Relaxed point defects in SrCaYBiO6 (P21)

Each is one defect in a periodic cell, named by the atoms that it adds and removes. Nearby atoms may have rearranged, and its site needn't be the most stable one. Unless it was free, the lattice is the bulk crystal's, which may come from another functional.

One Bi vacancy (Bi7Ca8O48Sr8Y8, net moment 1 μB), relaxed in r2SCAN:
79
Lattice="-11.5643 0 -0.0006 -5.7672 5.9677 8.3029 11.5345 0 -16.6059" pbc="T T T"
Sr 1.715 0.147 -16.371
O 8.364 1.133 -14.022
O 2.404 1.143 -13.917
Ca 4.253 2.414 -12.976
O 5.152 0.094 -12.64
O -0.907 0.267 -12.544
Ca -1.558 2.617 -12.481
O 3.176 4.063 -10.936
O -3.262 1.242 -10.845
O 2.488 1.214 -10.784
Bi 1.437 3.029 -10.477
Y -1.436 0.008 -10.399
Bi 7.169 3 -10.44
O -0.261 1.854 -10.086
O 5.556 1.725 -10.025
O 6.122 4.733 -9.887
O -1.769 5.655 -8.463
Sr -4.378 0.256 -8.378
O -3.791 2.849 -8.362
Sr -1.368 3.294 -8.433
Sr 4.309 3.256 -8.447
Sr 1.316 0.327 -8.349
O 1.807 2.879 -8.346
O 3.581 5.725 -8.218
O -6.207 1.697 -6.886
O -5.608 4.742 -6.677
O -0.516 1.925 -6.492
Bi 4.284 5.947 -6.254
Bi -1.453 0.034 -6.163
Y -4.57 2.833 -6.241
Y 1.467 2.887 -6.132
O 0.093 4.956 -6.141
O 2.606 1.101 -5.786
O -3.199 1.163 -5.74
O 3.186 4.224 -5.634
O -0.966 5.175 -5.334
O -6.458 0.462 -4.35
O -0.805 0.275 -4.185
O -5.015 3.38 -4.168
O 0.798 3.315 -4.071
Ca 1.755 5.604 -4.097
Ca -4.384 5.808 -4.08
Ca -1.405 2.52 -3.986
Ca -7.304 2.723 -4.009
O -2.652 4.175 -2.818
O -9.027 1.273 -2.726
O -3.207 1.296 -2.719
O -8.465 4.164 -2.513
Bi -4.329 2.999 -2.199
Bi 1.408 2.934 -2.103
Y -1.481 5.932 -2.056
O -6.073 1.901 -1.817
O -0.375 1.875 -1.835
O -5.388 4.76 -1.724
O 0.304 4.671 -1.625
O -3.805 2.801 -0.161
O -9.604 2.68 -0.106
Sr -7.176 3.239 0.001
Sr -1.36 3.23 -0.01
O -2.075 5.711 0.046
Sr -4.847 0.383 0.146
O -7.667 5.833 0.088
O -11.338 4.797 1.579
O -12.005 1.735 1.65
O -6.104 1.974 1.698
O -5.435 4.972 1.781
Y -10.167 2.921 2.114
Y -4.312 3.02 2.086
Bi -12.991 5.941 2.076
O -8.327 4.236 2.489
O -2.483 4.24 2.645
Ca -4.309 5.605 4.102
O -10.85 3.335 4.188
O -5.031 3.27 4.206
Ca -10.022 5.641 4.161
O -14.214 4.095 5.63
Y -13.001 5.931 6.079
Y -7.245 5.917 6.255
O -11.089 4.815 6.518
